Relaxed structures: P4/mmm MnAl(001) on Fm-3m Cu(110)

6 cells of MnAl(001) on 5 of Cu(110), with [120] along [1-11]; the film is strained by +1.1% and −4.7% in the plane and +1.9% along its normal. The learned potential PET-MAD placed the film on the substrate, for up to three pairs of terminations. DFT then relaxed up to 6 Å on each side of the interface, with the rest of the substrate held and the rest of the film rigid, and the same atoms of each slab alone.

The interface (24 Al, 50 Cu and 24 Mn atoms), relaxed in r2SCAN+rVV10:
98
Lattice="-5.0479 3.5694 0 -2.5239 -7.1388 0 0 0 40.32" pbc="T T F"
Cu -3.782 -5.356 7.428
Cu -6.306 -1.787 7.428
Cu -3.782 -1.787 7.428
Cu -1.258 -1.787 7.428
Cu -3.782 1.783 7.428
Cu -7.568 -3.571 8.563
Cu -5.044 -3.571 8.563
Cu -2.52 -3.571 8.563
Cu -5.044 -0.002 8.563
Cu -2.52 -0.002 8.563
Cu -3.781 -5.354 9.86
Cu -6.305 -1.784 9.86
Cu -3.781 -1.784 9.86
Cu -1.257 -1.784 9.86
Cu -3.781 1.785 9.86
Cu -5.047 -3.57 11.095
Cu -2.523 -3.57 11.095
Cu -5.046 0 11.095
Cu -2.523 0 11.095
Cu -5.046 3.569 11.095
Cu -3.786 -5.354 12.334
Cu -6.31 -1.785 12.334
Cu -3.786 -1.785 12.334
Cu -1.262 -1.785 12.334
Cu -3.786 1.785 12.334
Cu -7.56 -3.556 13.621
Cu -5.047 -3.566 13.582
Cu -2.525 -3.57 13.583
Cu -5.061 -0.014 13.623
Cu -2.524 -0.002 13.59
Cu -3.783 -5.373 14.837
Cu -3.792 -1.764 14.844
Cu -1.235 -1.758 14.826
Cu -3.814 1.756 14.818
Cu -6.312 -1.782 14.905
Cu -5.114 -3.619 16.024
Cu -2.461 -3.516 16.028
Cu -2.525 0 16.131
Cu -7.55 -3.512 16.236
Cu -5.073 -0.059 16.245
Cu -1.356 -1.721 17.246
Cu -3.698 1.728 17.23
Cu -3.592 -5.113 17.258
Cu -3.99 -2.035 17.273
Cu -6.318 -1.809 18.35
Cu -5.077 -3.96 18.72
Cu -2.486 -3.209 18.709
Cu -3.726 -0.308 18.733
Cu -1.277 0.315 18.746
Cu -5.035 1.782 19.111
Mn -3.206 -4.806 20.427
Mn -4.345 -2.342 20.412
Mn -6.883 -3.475 20.49
Mn -5.717 -0.108 20.474
Mn -1.921 -1.214 20.57
Mn -3.107 1.201 20.578
Al -5.022 -4.148 22.399
Al -2.529 -3 22.398
Al -6.299 -1.788 22.426
Al -3.781 -0.609 22.409
Al -1.248 0.596 22.411
Al -5.039 1.778 22.37
Mn -3.146 -4.764 24.239
Mn -6.931 -3.573 24.224
Mn -4.406 -2.384 24.24
Mn -1.877 -1.201 24.215
Mn -5.669 -0.007 24.226
Mn -3.151 1.189 24.214
Al -5.038 -4.17 26.048
Al -2.514 -2.98 26.048
Al -6.3 -1.79 26.048
Al -3.776 -0.6 26.048
Al -1.252 0.59 26.048
Al -5.038 1.779 26.048
Mn -3.145 -4.765 27.842
Mn -6.931 -3.575 27.842
Mn -4.407 -2.385 27.842
Mn -1.883 -1.195 27.842
Mn -5.669 -0.005 27.842
Mn -3.145 1.184 27.842
Al -5.038 -4.17 29.637
Al -2.514 -2.98 29.637
Al -6.3 -1.79 29.637
Al -3.776 -0.6 29.637
Al -1.252 0.59 29.637
Al -5.038 1.779 29.637
Mn -3.145 -4.765 31.431
Mn -6.931 -3.575 31.431
Mn -4.407 -2.385 31.431
Mn -1.883 -1.195 31.431
Mn -5.669 -0.005 31.431
Mn -3.145 1.184 31.431
Al -5.038 -4.17 33.225
Al -2.514 -2.98 33.225
Al -6.3 -1.79 33.225
Al -3.776 -0.6 33.225
Al -1.252 0.59 33.225
Al -5.038 1.779 33.225

The strained slab of P4/mmm MnAl(001) alone (24 Al and 24 Mn atoms), relaxed in r2SCAN+rVV10:
48
Lattice="-5.0479 3.5694 0 -2.5239 -7.1388 0 0 0 25.6" pbc="T T F"
Mn -3.131 -4.767 6.52
Mn -6.917 -3.578 6.52
Mn -4.393 -2.388 6.52
Mn -1.87 -1.198 6.52
Mn -5.655 -0.008 6.52
Mn -3.131 1.182 6.52
Al -5.024 -4.172 8.314
Al -2.501 -2.983 8.314
Al -6.286 -1.793 8.314
Al -3.762 -0.603 8.314
Al -1.239 0.587 8.314
Al -5.024 1.777 8.314
Mn -3.131 -4.767 10.108
Mn -6.917 -3.578 10.108
Mn -4.393 -2.388 10.108
Mn -1.87 -1.198 10.108
Mn -5.655 -0.008 10.108
Mn -3.131 1.182 10.108
Al -5.024 -4.172 11.903
Al -2.501 -2.983 11.903
Al -6.286 -1.793 11.903
Al -3.762 -0.603 11.903
Al -1.239 0.587 11.903
Al -5.024 1.777 11.903
Mn -3.131 -4.767 13.697
Mn -6.917 -3.578 13.697
Mn -4.393 -2.388 13.697
Mn -1.87 -1.198 13.697
Mn -5.655 -0.008 13.697
Mn -3.131 1.182 13.697
Al -5.024 -4.172 15.492
Al -2.501 -2.983 15.492
Al -6.286 -1.793 15.492
Al -3.762 -0.603 15.492
Al -1.239 0.587 15.492
Al -5.024 1.777 15.492
Mn -3.131 -4.767 17.286
Mn -6.917 -3.578 17.286
Mn -4.393 -2.388 17.286
Mn -1.87 -1.198 17.286
Mn -5.655 -0.008 17.286
Mn -3.131 1.182 17.286
Al -5.024 -4.172 19.08
Al -2.501 -2.983 19.08
Al -6.286 -1.793 19.08
Al -3.762 -0.603 19.08
Al -1.239 0.587 19.08
Al -5.024 1.777 19.08

The interface (24 Al, 50 Cu and 24 Mn atoms), relaxed in r2SCAN+rVV10:
98
Lattice="-5.0479 3.5694 0 -2.5239 -7.1388 0 0 0 40.32" pbc="T T F"
Cu -3.782 -5.356 7.321
Cu -6.306 -1.787 7.321
Cu -3.782 -1.787 7.321
Cu -1.258 -1.787 7.321
Cu -3.782 1.783 7.321
Cu -7.568 -3.571 8.456
Cu -5.044 -3.571 8.456
Cu -2.52 -3.571 8.456
Cu -5.044 -0.002 8.456
Cu -2.52 -0.002 8.456
Cu -3.781 -5.354 9.753
Cu -6.305 -1.784 9.753
Cu -3.781 -1.784 9.753
Cu -1.257 -1.784 9.753
Cu -3.781 1.785 9.753
Cu -5.047 -3.57 10.988
Cu -2.523 -3.57 10.988
Cu -5.046 0 10.988
Cu -2.523 0 10.988
Cu -5.046 3.569 10.988
Cu -3.786 -5.354 12.227
Cu -6.31 -1.785 12.227
Cu -3.786 -1.785 12.227
Cu -1.262 -1.785 12.227
Cu -3.786 1.785 12.227
Cu -2.524 -7.136 13.478
Cu -5.055 -3.551 13.489
Cu -2.526 -3.565 13.503
Cu -5.044 -0.009 13.504
Cu -2.516 -0.017 13.485
Cu -3.8 -5.344 14.737
Cu -3.776 1.776 14.724
Cu -6.325 -1.762 14.778
Cu -3.782 -1.785 14.777
Cu -1.244 -1.81 14.769
Cu -2.523 -7.137 15.948
Cu -2.542 -3.555 16.041
Cu -5.048 -3.532 15.988
Cu -5.03 -0.027 16.048
Cu -2.517 -0.031 15.976
Cu -3.765 -5.347 17.225
Cu -3.776 1.783 17.183
Cu -1.317 -1.863 17.311
Cu -3.794 -1.789 17.448
Cu -6.265 -1.716 17.352
Cu -5.144 -3.627 18.438
Cu -2.43 0.037 18.412
Cu -5.057 3.532 18.352
Cu -2.585 -3.785 18.682
Cu -4.948 0.299 18.678
Al -3.282 -5.892 20.278
Al -1.755 -2.173 20.263
Al -5.747 -1.246 20.305
Al -4.224 2.465 20.34
Al -4.268 -3.443 20.587
Al -3.237 0.019 20.591
Mn -5.007 -5.286 22.215
Mn -2.455 -4.107 22.157
Mn -6.287 -2.9 22.191
Mn -1.212 -0.521 22.178
Mn -5.052 0.676 22.161
Mn -3.748 -1.713 22.26
Al -3.119 -5.879 23.989
Al -4.379 -3.504 23.987
Al -1.857 -2.312 23.99
Al -5.64 -1.115 23.992
Al -3.119 0.075 23.987
Al -4.379 2.45 23.986
Mn -5.01 -5.284 25.79
Mn -2.486 -4.094 25.79
Mn -6.272 -2.904 25.79
Mn -3.748 -1.714 25.79
Mn -1.225 -0.524 25.79
Mn -5.01 0.665 25.79
Al -3.117 -5.878 27.584
Al -4.379 -3.499 27.584
Al -1.856 -2.309 27.584
Al -5.641 -1.119 27.584
Al -3.117 0.07 27.584
Al -4.379 2.45 27.584
Mn -5.01 -5.284 29.378
Mn -2.486 -4.094 29.378
Mn -6.272 -2.904 29.378
Mn -3.748 -1.714 29.378
Mn -1.225 -0.524 29.378
Mn -5.01 0.665 29.378
Al -3.117 -5.878 31.172
Al -4.379 -3.499 31.172
Al -1.856 -2.309 31.172
Al -5.641 -1.119 31.172
Al -3.117 0.07 31.172
Al -4.379 2.45 31.172
Mn -5.01 -5.284 32.967
Mn -2.486 -4.094 32.967
Mn -6.272 -2.904 32.967
Mn -3.748 -1.714 32.967
Mn -1.225 -0.524 32.967
Mn -5.01 0.665 32.967

The strained slab of P4/mmm MnAl(001) alone (24 Al and 24 Mn atoms), relaxed in r2SCAN+rVV10:
48
Lattice="-5.0479 3.5694 0 -2.5239 -7.1388 0 0 0 25.6" pbc="T T F"
Al -3.098 -5.884 6.554
Al -4.36 -3.505 6.554
Al -1.836 -2.315 6.554
Al -5.622 -1.125 6.554
Al -3.098 0.065 6.554
Al -4.36 2.444 6.554
Mn -4.991 -5.29 8.297
Mn -2.467 -4.1 8.297
Mn -6.253 -2.91 8.297
Mn -3.729 -1.72 8.297
Mn -1.205 -0.53 8.297
Mn -4.991 0.66 8.297
Al -3.098 -5.884 10.111
Al -4.36 -3.505 10.111
Al -1.836 -2.315 10.111
Al -5.622 -1.125 10.111
Al -3.098 0.065 10.111
Al -4.36 2.444 10.111
Mn -4.991 -5.29 11.903
Mn -2.467 -4.1 11.903
Mn -6.253 -2.91 11.903
Mn -3.729 -1.72 11.903
Mn -1.205 -0.53 11.903
Mn -4.991 0.66 11.903
Al -3.098 -5.884 13.697
Al -4.36 -3.505 13.697
Al -1.836 -2.315 13.697
Al -5.622 -1.125 13.697
Al -3.098 0.065 13.697
Al -4.36 2.444 13.697
Mn -4.991 -5.29 15.492
Mn -2.467 -4.1 15.492
Mn -6.253 -2.91 15.492
Mn -3.729 -1.72 15.492
Mn -1.205 -0.53 15.492
Mn -4.991 0.66 15.492
Al -3.098 -5.884 17.286
Al -4.36 -3.505 17.286
Al -1.836 -2.315 17.286
Al -5.622 -1.125 17.286
Al -3.098 0.065 17.286
Al -4.36 2.444 17.286
Mn -4.991 -5.29 19.08
Mn -2.467 -4.1 19.08
Mn -6.253 -2.91 19.08
Mn -3.729 -1.72 19.08
Mn -1.205 -0.53 19.08
Mn -4.991 0.66 19.08
